Relaxed structures: Cmcm InBr(010) on P4mm BaTiO3(100)

4 cells of InBr(010) on 5 of BaTiO3(100), with [001] along [02-1]; the film is strained by +0.2% and −2.0% in the plane and +0.8% along its normal. The learned potential PET-MAD placed the film on the substrate, for up to three pairs of terminations. DFT then relaxed up to 6 Å on each side of the interface, with the rest of the substrate held and the rest of the film rigid, and the same atoms of each slab alone.

The interface (25 Ba, 32 Br, 32 In, 75 O and 25 Ti atoms), relaxed in r2SCAN+rVV10:
189
Lattice="-7.9523 4.0379 0 -3.9762 -8.0758 0 0 0 56" pbc="T T F"
Ba -3.967 -8.055 6.805
O -5.971 -6.108 6.76
Ba -7.943 -4.018 6.805
Ba -3.967 -4.018 6.805
O -9.947 -2.07 6.76
O -5.971 -2.07 6.76
O -1.995 -2.07 6.76
Ba -7.943 0.02 6.805
Ba -3.966 0.02 6.805
O -5.971 1.968 6.76
O -3.985 -6.096 8.67
Ti -5.949 -6.001 8.653
O -9.943 -4.107 8.663
O -5.966 -4.107 8.663
O -7.961 -2.058 8.67
O -3.985 -2.058 8.67
Ti -9.925 -1.964 8.653
Ti -5.949 -1.964 8.653
Ti -1.972 -1.964 8.653
O -9.943 -0.069 8.663
O -5.966 -0.069 8.663
O -1.99 -0.069 8.663
O -7.961 1.98 8.67
O -3.985 1.98 8.67
Ti -5.949 2.074 8.653
Ba -3.973 -8.062 10.71
O -5.966 -6.103 10.7
Ba -7.949 -4.024 10.71
Ba -3.973 -4.024 10.71
O -9.943 -2.065 10.7
O -5.966 -2.065 10.7
O -1.99 -2.065 10.7
Ba -7.949 0.014 10.71
Ba -3.973 0.014 10.71
O -5.966 1.973 10.7
O -3.976 -6.101 12.67
Ti -5.964 -5.989 12.67
O -9.94 -4.123 12.67
O -5.964 -4.123 12.67
O -7.952 -2.064 12.67
O -3.976 -2.063 12.67
Ti -9.94 -1.951 12.67
Ti -5.964 -1.951 12.67
Ti -1.988 -1.951 12.67
O -9.94 -0.085 12.67
O -5.964 -0.085 12.67
O -1.988 -0.085 12.67
O -7.952 1.974 12.67
O -3.976 1.974 12.67
Ti -5.964 2.087 12.67
Ba -3.976 -8.063 14.659
O -5.964 -6.101 14.659
Ba -7.952 -4.025 14.659
Ba -3.976 -4.025 14.659
O -9.94 -2.064 14.659
O -5.964 -2.063 14.659
O -1.988 -2.063 14.659
Ba -7.952 0.013 14.659
Ba -3.976 0.013 14.659
O -5.964 1.974 14.659
O -3.976 -6.101 16.646
Ti -5.964 -5.989 16.646
O -9.94 -4.123 16.646
O -5.964 -4.123 16.646
O -7.952 -2.064 16.646
O -3.976 -2.063 16.646
Ti -9.94 -1.951 16.646
Ti -5.964 -1.951 16.646
Ti -1.988 -1.951 16.646
O -9.94 -0.085 16.646
O -5.964 -0.085 16.646
O -1.988 -0.085 16.646
O -7.952 1.974 16.646
O -3.976 1.974 16.646
Ti -5.964 2.087 16.646
Ba -3.976 -8.063 18.635
O -5.964 -6.101 18.635
Ba -7.952 -4.025 18.635
Ba -3.976 -4.025 18.635
O -9.94 -2.064 18.635
O -5.964 -2.063 18.635
O -1.988 -2.063 18.635
Ba -7.952 0.013 18.635
Ba -3.976 0.013 18.635
O -5.964 1.974 18.635
O -3.924 -6.111 20.614
Ti -6.024 -5.972 20.618
O -9.922 -4.136 20.624
O -5.95 -4.131 20.612
O -7.922 -2.069 20.621
O -3.932 -2.072 20.63
Ti -9.999 -1.938 20.575
Ti -6.029 -1.943 20.619
Ti -2.05 -1.936 20.628
O -9.924 -0.103 20.62
O -5.951 -0.093 20.627
O -1.971 -0.099 20.619
O -7.904 1.966 20.615
O -3.942 1.97 20.631
Ti -6.022 2.095 20.609
O -5.914 -6.11 22.576
O -9.925 -2.071 22.625
O -5.951 -2.097 22.586
O -1.929 -2.076 22.62
Ba -0.018 -0.008 22.648
O -5.978 1.979 22.649
Ba -7.976 -4.039 22.671
Ba -3.986 -4.016 22.677
Ba -7.972 0.036 22.662
Ba -4 0.012 22.664
Ti -6.05 -5.96 24.501
O -3.893 -2.066 24.531
Ti -10 -1.955 24.461
Ti -6.059 -1.938 24.505
O -5.968 -0.149 24.547
O -1.924 -0.096 24.543
O -3.915 1.962 24.527
O -3.889 -6.177 24.635
O -5.927 -4.172 24.568
O -7.906 -2.091 24.611
Ti -2.088 -1.883 24.569
O -9.885 -0.152 24.643
Ti -6.008 2.079 24.568
O -9.932 -4.173 24.659
O -7.867 1.919 24.748
In -11.69 -3.829 26.667
In -8.239 -0.159 26.695
In -5.079 -2.311 27.247
In -6.818 -6.038 27.33
Br -5.669 1.484 27.338
Br -2.227 -1.64 27.35
Br -3.858 -4.768 27.894
Br -7.962 -3.474 27.888
Br -5.075 -1.862 30.035
Br -6.775 -6.359 30.103
Br -11.082 -3.999 30.201
Br -8.732 -0.181 30.201
In -7.987 -3.11 30.749
In -1.906 -1.251 30.728
In -5.975 1.097 30.683
In -3.843 -5.114 30.774
In -5.921 -4.119 33.278
In -9.898 -2.1 33.278
In -3.933 -0.081 33.278
In -7.909 1.938 33.278
Br -4.923 -7.148 33.887
Br -8.899 -5.129 33.887
Br -2.935 -3.111 33.887
Br -6.911 -1.092 33.887
Br -5.917 -4.122 36.271
Br -9.893 -2.104 36.271
Br -3.929 -0.085 36.271
Br -7.905 1.934 36.271
In -4.925 -7.146 36.885
In -8.901 -5.127 36.885
In -2.937 -3.108 36.885
In -6.913 -1.089 36.885
In -6.915 -6.138 39.431
In -10.892 -4.119 39.431
In -4.927 -2.1 39.431
In -8.903 -0.081 39.431
Br -3.929 -5.129 40.041
Br -7.905 -3.111 40.041
Br -1.941 -1.092 40.041
Br -5.917 0.927 40.041
Br -6.911 -6.141 42.424
Br -10.887 -4.123 42.424
Br -4.923 -2.103 42.424
Br -8.899 -0.085 42.424
In -3.931 -5.127 43.039
In -7.907 -3.108 43.039
In -1.942 -1.089 43.039
In -5.919 0.93 43.039
In -5.934 -4.13 45.622
In -9.91 -2.111 45.622
In -3.945 -0.092 45.622
In -7.922 1.927 45.622
Br -4.928 -7.155 46.234
Br -8.904 -5.137 46.234
Br -2.94 -3.118 46.234
Br -6.916 -1.099 46.234
Br -5.929 -4.139 48.617
Br -9.905 -2.12 48.617
Br -3.941 -0.101 48.617
Br -7.917 1.918 48.617
In -4.936 -7.169 49.249
In -8.913 -5.15 49.249
In -2.948 -3.131 49.249
In -6.925 -1.112 49.249

The strained slab of Cmcm InBr(010) alone (32 Br and 32 In atoms), relaxed in r2SCAN+rVV10:
64
Lattice="-7.9523 4.0379 0 -3.9762 -8.0758 0 0 0 35.84" pbc="T T F"
In -6.907 -6.152 6.832
In -10.884 -4.133 6.832
In -4.919 -2.115 6.832
In -8.896 -0.095 6.832
Br -3.923 -5.137 7.459
Br -7.899 -3.118 7.459
Br -1.935 -1.099 7.459
Br -5.911 0.92 7.459
Br -6.906 -6.146 9.841
Br -10.882 -4.127 9.841
Br -4.918 -2.108 9.841
Br -8.894 -0.089 9.841
In -3.923 -5.13 10.452
In -7.899 -3.111 10.452
In -1.935 -1.092 10.452
In -5.911 0.927 10.452
In -5.907 -4.126 13.037
In -9.883 -2.107 13.037
In -3.919 -0.088 13.037
In -7.895 1.931 13.037
Br -4.909 -7.155 13.646
Br -8.885 -5.137 13.646
Br -2.921 -3.118 13.646
Br -6.897 -1.099 13.646
Br -5.903 -4.13 16.03
Br -9.879 -2.111 16.03
Br -3.915 -0.092 16.03
Br -7.891 1.927 16.03
In -4.911 -7.153 16.644
In -8.887 -5.134 16.644
In -2.922 -3.115 16.644
In -6.899 -1.096 16.644
In -6.901 -6.145 19.19
In -10.877 -4.126 19.19
In -4.913 -2.107 19.19
In -8.889 -0.088 19.19
Br -3.915 -5.137 19.8
Br -7.891 -3.118 19.8
Br -1.927 -1.099 19.8
Br -5.903 0.92 19.8
Br -6.897 -6.149 22.183
Br -10.873 -4.13 22.183
Br -4.909 -2.111 22.183
Br -8.885 -0.092 22.183
In -3.917 -5.134 22.798
In -7.893 -3.115 22.798
In -1.928 -1.096 22.798
In -5.905 0.923 22.798
In -5.919 -4.137 25.381
In -9.896 -2.118 25.381
In -3.931 -0.099 25.381
In -7.907 1.92 25.381
Br -4.914 -7.163 25.993
Br -8.89 -5.144 25.993
Br -2.926 -3.125 25.993
Br -6.902 -1.106 25.993
Br -5.915 -4.146 28.377
Br -9.891 -2.127 28.377
Br -3.927 -0.108 28.377
Br -7.903 1.911 28.377
In -4.922 -7.176 29.008
In -8.899 -5.157 29.008
In -2.934 -3.138 29.008
In -6.911 -1.119 29.008

The interface (25 Ba, 32 Br, 32 In, 75 O and 25 Ti atoms), relaxed in r2SCAN+rVV10:
189
Lattice="-7.9523 4.0379 0 -3.9762 -8.0758 0 0 0 56" pbc="T T F"
O -3.88 -6.147 6.518
O -9.894 -4.188 6.54
O -5.917 -4.189 6.54
O -7.856 -2.109 6.518
O -3.88 -2.109 6.518
O -9.893 -0.151 6.54
O -5.917 -0.151 6.54
O -1.941 -0.151 6.54
O -7.856 1.929 6.518
O -3.88 1.929 6.518
Ti -6.04 -5.98 6.651
Ti -10.016 -1.942 6.651
Ti -6.04 -1.942 6.651
Ti -2.064 -1.942 6.651
Ti -6.04 2.096 6.651
O -5.942 -6.109 8.531
Ba -7.971 -4.029 8.451
Ba -3.995 -4.029 8.451
O -9.918 -2.072 8.531
O -5.942 -2.072 8.531
O -1.966 -2.072 8.531
Ba -7.971 0.009 8.451
Ba -3.995 0.009 8.451
Ba -0.019 0.009 8.451
O -5.942 1.966 8.531
O -3.928 -6.114 10.518
Ti -6.033 -5.975 10.536
O -9.921 -4.141 10.521
O -5.945 -4.141 10.521
O -7.904 -2.076 10.518
O -3.928 -2.076 10.518
Ti -10.009 -1.937 10.536
Ti -6.033 -1.937 10.536
Ti -2.057 -1.937 10.536
O -9.921 -0.103 10.521
O -5.945 -0.103 10.521
O -1.969 -0.103 10.521
O -7.904 1.962 10.518
O -3.928 1.962 10.518
Ti -6.033 2.101 10.536
Ba -3.976 -8.063 12.504
O -5.964 -6.101 12.504
Ba -7.952 -4.025 12.504
Ba -3.976 -4.025 12.504
O -9.94 -2.064 12.504
O -5.964 -2.063 12.504
O -1.988 -2.063 12.504
Ba -7.952 0.013 12.504
Ba -3.976 0.013 12.504
O -5.964 1.974 12.504
O -3.976 -6.101 14.492
Ti -5.964 -5.989 14.492
O -9.94 -4.123 14.492
O -5.964 -4.123 14.492
O -7.952 -2.064 14.492
O -3.976 -2.063 14.492
Ti -9.94 -1.951 14.492
Ti -5.964 -1.951 14.492
Ti -1.988 -1.951 14.492
O -9.94 -0.085 14.492
O -5.964 -0.085 14.492
O -1.988 -0.085 14.492
O -7.952 1.974 14.492
O -3.976 1.974 14.492
Ti -5.964 2.087 14.492
Ba -3.976 -8.063 16.48
O -5.964 -6.101 16.48
Ba -7.952 -4.025 16.48
Ba -3.976 -4.025 16.48
O -9.94 -2.064 16.48
O -5.964 -2.063 16.48
O -1.988 -2.063 16.48
Ba -7.952 0.013 16.48
Ba -3.976 0.013 16.48
O -5.964 1.974 16.48
O -3.976 -6.101 18.468
Ti -5.964 -5.989 18.468
O -9.94 -4.123 18.468
O -5.964 -4.123 18.468
O -7.952 -2.064 18.468
O -3.976 -2.063 18.468
Ti -9.94 -1.951 18.468
Ti -5.964 -1.951 18.468
Ti -1.988 -1.951 18.468
O -9.94 -0.085 18.468
O -5.964 -0.085 18.468
O -1.988 -0.085 18.468
O -7.952 1.974 18.468
O -3.976 1.974 18.468
Ti -5.964 2.087 18.468
O -5.952 -6.104 20.43
Ba -7.936 -4.047 20.438
Ba -3.987 -4.01 20.438
O -5.987 -2.067 20.429
O -1.985 -2.081 20.428
Ba -7.932 0.024 20.441
Ba -3.982 0.013 20.436
Ba -0.013 -0.005 20.436
O -5.968 1.992 20.445
O -9.941 -2.062 20.5
O -5.959 -4.111 22.449
O -3.984 -2.056 22.444
Ti -9.922 -1.98 22.408
O -1.991 -0.063 22.445
O -3.957 -6.102 22.501
Ti -5.95 -6.007 22.487
O -9.95 -4.083 22.525
O -7.995 -2.076 22.513
Ti -5.946 -1.976 22.504
Ti -1.982 -1.95 22.492
O -9.935 -0.103 22.502
O -5.981 -0.069 22.467
O -7.952 1.985 22.456
O -3.989 1.985 22.452
Ti -5.974 2.084 22.503
O -5.984 -6.11 24.349
O -5.96 -2.082 24.348
O -1.988 -2.05 24.34
Ba -4.035 -8.038 24.392
Ba -7.892 -4.105 24.357
Ba -3.93 -4.018 24.382
Ba -7.939 0.022 24.377
Ba -4.013 0.017 24.353
O -5.966 1.96 24.394
O -9.972 -2.028 24.65
In -9.491 -2.273 26.781
In -6.896 2.148 27.307
In -5.677 -3.77 27.533
In -2.805 -0.433 27.646
Br -2.212 -3.539 27.739
Br -6.18 -0.666 27.805
Br -4.328 -6.706 27.9
Br -8.048 -5.616 27.978
Br -7.321 2.149 30.302
Br -5.356 -3.899 30.388
Br -8.998 -2.294 30.401
Br -3.017 -0.303 30.479
In -2.177 -3.347 30.829
In -4.086 -7.037 30.94
In -6.237 -0.938 30.883
In -8.226 -5.144 31.001
In -6.191 -6.146 33.489
In -10.167 -4.127 33.489
In -4.203 -2.108 33.489
In -8.179 -0.09 33.489
Br -3.205 -5.138 34.098
Br -7.181 -3.119 34.098
Br -1.217 -1.1 34.098
Br -5.193 0.919 34.098
Br -6.187 -6.15 36.482
Br -10.163 -4.131 36.482
Br -4.199 -2.112 36.482
Br -8.175 -0.093 36.482
In -3.207 -5.135 37.096
In -7.183 -3.116 37.096
In -1.218 -1.097 37.096
In -5.194 0.922 37.096
In -5.197 -4.127 39.642
In -9.173 -2.108 39.642
In -3.209 -0.089 39.642
In -7.185 1.929 39.642
Br -4.199 -7.157 40.252
Br -8.175 -5.138 40.252
Br -2.211 -3.119 40.252
Br -6.187 -1.1 40.252
Br -5.193 -4.131 42.635
Br -9.169 -2.112 42.635
Br -3.204 -0.093 42.635
Br -7.181 1.926 42.635
In -4.2 -7.154 43.249
In -8.177 -5.135 43.249
In -2.212 -3.116 43.249
In -6.189 -1.097 43.249
In -6.203 -6.157 45.833
In -10.18 -4.138 45.833
In -4.215 -2.119 45.833
In -8.191 -0.1 45.833
Br -3.21 -5.145 46.445
Br -7.186 -3.126 46.445
Br -1.222 -1.107 46.445
Br -5.198 0.912 46.445
Br -6.199 -6.167 48.828
Br -10.175 -4.148 48.828
Br -4.211 -2.129 48.828
Br -8.187 -0.11 48.828
In -3.218 -5.159 49.46
In -7.194 -3.14 49.46
In -1.23 -1.121 49.46
In -5.206 0.898 49.46
